Tetragonal K2GaH5 from first principles

This crystal was derived from K2AlH5 (P4/mmm; itself a constructed crystal) by replacing Al by Ga.

Method
HSE06: hybrid DFT (our DFT code), gave the structure
G0W0@HSE06: many-body GW (VASP), at the HSE06 geometry
r2SCAN: meta-GGA DFT (our DFT code), relaxed for itself

Computing times, on virtual CPUs of a shared AMD EPYC server
Method | k-points | One run
HSE06 (our DFT code) | 4×4×7 | 54 s on 1 CPU
r2SCAN (our DFT code) | 4×4×7 | 20 s on 1 CPU
MS2 (GPAW) | 4×4×7 | not given
HISS (our DFT code) | 3×3×4 | 26 s on 1 CPU
G0W0@HSE06 (VASP) | 3×3×4 | not given
evGW@r2SCAN (VASP) | 3×3×4 | not given
RPA@r2SCAN (VASP) | n/a | not given
One run is the wall time to compute the 8-atom cell from scratch, at fixed geometry with those k-points, plus any analysis of its bands, orbitals and charges, which differs between methods. Semilocal runs correct the energies, forces and stresses of HISS (our DFT code) for a coarse k-mesh, and a single run's time leaves them out. The RPA's time for a cell covers about twenty starts of its program, on the primitive cell and several k-meshes, which count as one run.

The G0W0@HSE06 gap is rough, as its basis and k-mesh aren't fully converged.

Structure
The crystal is tetragonal (P4/mmm). Its primitive cell in POSCAR format:
K2GaH5
1.0
-5.8146 0 0
0 -5.8146 0
0 0 3.6821
H Ga K
5 1 2
Direct
0 0 0.5
0.2123 0.2123 0
0.7877 0.7877 0
0.7877 0.2123 0
0.2123 0.7877 0
0 0 0
0 0.5 0.5
0.5 0 0.5

Properties
Band gap (eV): HSE06 gives 2.05, G0W0@HSE06 gives 3.47, r2SCAN gives 1.48
Formation energy (eV/atom): HSE06 gives −0.126, r2SCAN gives −0.180
Volume per atom (Å³): HSE06 gives 15.56, r2SCAN gives 15.28
Harmonic-mean electron mass (m_e): r2SCAN gives 0.412
Harmonic-mean hole mass (m_e): r2SCAN gives 0.76

In HSE06 the gap is indirect. evGW@r2SCAN tends to overestimate gaps. The self-consistent evGW@r2SCAN in the program VASP gives a band gap of 3.91 eV. Local-orbital LDA in the program CP2K disagrees on the band gap, giving 0.08 eV. N12 in the program VASP disagrees on the formation energy, giving 0.012 eV/atom. The cohesive energies that follow leave out zero-point motion and spin-orbit coupling. Auxiliary-field quantum Monte Carlo (AFQMC, in our DFT code with VASP) gives a cohesive energy of 2.20 ± 0.05 eV/atom at the HSE06 geometry, while PBEsol gives 2.20, r2SCAN gives 2.21, Hartree-Fock gives 1.51 and the RPA on Hartree-Fock's orbitals gives 2.04.

Stability
At 0 K, HSE06 finds it unstable, with imaginary vibration at the zone centre (down to 52i cm⁻¹), though PBEsol in the program ABINIT finds no imaginary vibration at the zone centre. The RPA's numerical error is about 5 meV per atom in a crystal with a clear gap and 15 in one without, or at times three times that, so it doesn't resolve smaller differences. In RPA@r2SCAN (VASP), at the HSE06 geometry, this crystal's formation energy from the elements is −0.139 eV/atom.